Relaxed surfaces of NaNbTe2 (P63/mmc)

Miller indices refer to the conventional cell with roughly a = 3.8 Å, c = 16.0 Å. A slab's termination, or an adsorbate's site, needn't be the most stable one. Unless it was free, the lattice is the bulk crystal's, which may come from another functional.

A (10-10) slab (8 Na, 8 Nb and 16 Te atoms), relaxed in r2SCAN+rVV10:
32
Lattice="3.7935 0 0 0 16.1125 0 0 0 29.056" pbc="T T F"
Te 0.017 14.352 7.754
Te 0.017 10.587 8.383
Nb 1.914 12.597 8.937
Na 1.914 0.336 9.044
Na 1.914 8.086 9.405
Te 0.017 2.284 10.606
Te 0.017 5.798 10.62
Nb 0.017 11.655 11.011
Te 1.914 13.666 11.556
Nb 1.914 4.04 11.797
Te 1.914 9.833 11.966
Na 0.017 16.031 12.591
Na 0.017 7.701 12.982
Te 1.914 2.131 13.859
Nb 1.914 11.858 13.887
Te 1.914 5.636 14.142
Te 0.017 13.692 14.848
Nb 0.017 3.802 15.102
Te 0.017 10.187 15.13
Na 1.914 15.757 16.008
Na 1.914 7.975 16.398
Te 0.017 1.776 17.024
Nb 0.017 12.096 17.192
Te 0.017 5.61 17.433
Nb 1.914 3.599 17.978
Te 1.914 10.34 18.383
Te 1.914 13.854 18.369
Na 0.017 0.03 19.584
Na 0.017 8.392 19.945
Nb 0.017 4.541 20.053
Te 1.914 2.531 20.606
Te 1.914 6.296 21.236

A (10-13) slab (16 Na, 16 Nb and 32 Te atoms), relaxed in r2SCAN+rVV10:
64
Lattice="7.5869 0 0 1.8967 18.8877 0 0 0 26.0301" pbc="T T F"
Na 7.591 7.778 7.062
Te 1.922 10.021 7.501
Te 5.674 10.02 7.501
Na 3.79 15.818 8.461
Na 7.583 15.819 8.461
Te 1.896 18.266 8.451
Te 5.689 18.265 8.458
Nb 3.799 11.309 9.094
Nb 7.591 11.308 9.086
Te 1.902 13.425 9.304
Te 5.695 13.426 9.299
Te 7.586 2.492 10.048
Na 1.927 4.821 9.981
Na 5.662 4.821 10.001
Te 3.797 7.308 9.97
Te 7.591 7.253 10.004
Te 3.793 2.476 10.064
Nb 1.891 0.396 10.284
Nb 5.694 0.396 10.282
Nb 1.889 9.352 10.27
Nb 5.706 9.352 10.269
Te 3.786 16.79 11.487
Te 7.585 16.791 11.486
Na 3.808 13.835 11.718
Na 7.597 13.837 11.718
Te 3.798 10.72 11.84
Te 7.591 10.729 11.854
Nb 3.798 7.961 12.734
Nb 7.591 7.964 12.742
Te 1.89 0.989 13.049
Te 5.69 0.989 13.047
Na 3.788 3.439 13.026
Na 7.592 3.449 13.004
Te 1.904 5.899 12.981
Te 5.69 5.899 12.983
Nb 1.893 17.814 13.296
Nb 5.686 17.811 13.288
Te 5.686 15.046 14.176
Te 1.893 15.056 14.19
Na 1.882 11.941 14.312
Na 5.68 11.939 14.312
Te 1.904 8.986 14.543
Te 5.692 8.985 14.544
Nb 1.903 6.492 15.746
Nb 5.687 6.492 15.748
Nb 3.801 16.424 15.76
Nb 7.571 16.424 15.761
Na 1.866 2.067 16.05
Na 5.718 2.067 16.029
Te 3.794 4.396 15.982
Te 7.588 4.412 15.966
Te 5.686 18.523 16.026
Te 1.893 18.468 16.06
Te 7.582 12.349 16.731
Te 3.788 12.35 16.726
Nb 1.892 14.467 16.936
Nb 5.686 14.467 16.944
Te 3.794 7.51 17.579
Te 7.588 7.511 17.572
Na 1.9 9.957 17.569
Na 5.694 9.956 17.569
Te 3.768 15.755 18.529
Te 7.604 15.756 18.529
Na 5.686 17.998 18.968
